CsRhS2 (R-3m)

CsRhS2 was derived from KRhS2 (R-3m; itself a constructed crystal) by replacing K by Cs.

r2SCAN: meta-GGA DFT (VASP), gave the structure
HSE06: hybrid DFT (Quantum ESPRESSO), at the r2SCAN geometry
PBEsol: plane-wave DFT (VASP), relaxed for itself

Computing times, on virtual CPUs of a shared Intel Xeon server
Method | k-points | One run
r2SCAN (VASP) | 9×9×9 | not given
PBEsol (VASP) | 9×9×9 | not given
MS2 (GPAW) | 9×9×9 | 9.4 min on 2 CPUs
TASK (GPAW) | 9×9×9 | 6 min on 2 CPUs
r2SCANh (VASP) | 5×5×5 | not given
HSE06 (Quantum ESPRESSO) | 5×5×5 | not given
PBEsol+DMFT (w2dynamics) | 10×10×10 | not given
One run is the wall time to compute the 4-atom cell from scratch, at fixed geometry with those k-points, plus any analysis of its bands, orbitals and charges, which differs between methods. DMFT's k-points and times are for primitive cells, which can have fewer atoms, and one run covers its bands and all the iterations of its loop.

The HSE06 k-mesh misses a band edge, which was reached by a step of 0.28 eV along the r2SCAN bands. The formation energy's elemental references include the S8 molecule. For the thermal conductivity, force constants were fitted to randomly displaced supercells, with k-meshes of their own, for the phonons' Boltzmann equation with three-phonon, four-phonon and isotope scattering. The crystal is perfect, ordered and at its 0 K volume, and conduction and scattering by electrons are left out. With r2SCAN or PBEsol, half of about 90 measured crystals came within a fifth and nine in ten within a factor of 2, not counting the softest and most anharmonic, for which no value is given. Where no program gave Born charges under r2SCAN, PBEsol's were used, which in eleven tests changed a value by up to 4%. A learned potential lacks long-range dipole forces, and is typically 10 to 25% from DFT.

The crystal is trigonal (R-3m). Its primitive cell in extended XYZ format, in Å:
4
Lattice="3.7491 0 0 -1.8745 -3.2468 0 0 2.1645 -7.3908" pbc="T T T"
S 1.875 -1.082 -2.586
S 0 0 -4.804
Cs 0 0 0
Rh 1.875 1.082 -3.695

At 0 K, r2SCAN finds no imaginary vibration at the zone centre.

Band gap (eV): r2SCAN gives 1.25, HSE06 gives 2.07, PBEsol gives 0.94
Formation energy (eV/atom): r2SCAN gives −0.870, PBEsol gives −0.786
Volume per atom (Å³): r2SCAN gives 22.49, PBEsol gives 21.57
Mean lattice thermal conductivity at 300 K (W/(m K)): r2SCAN gives 7.48

In r2SCAN the gap is indirect; the valence edge is mainly Rh d and S p. Dynamical mean-field theory (PBEsol+DMFT in w2dynamics; U = 4.5 eV and J = 0.67 eV on Rh d; a static U of 3 eV on S p) describes the paramagnet at 600 K. Such results depend on U and J, and a gap is typically 0.6 eV off. The paramagnet is an insulator, whose states are 50% Rh d just below the gap and 49% just above. It has a gap of about 1.4 eV and no large unscreened d moment.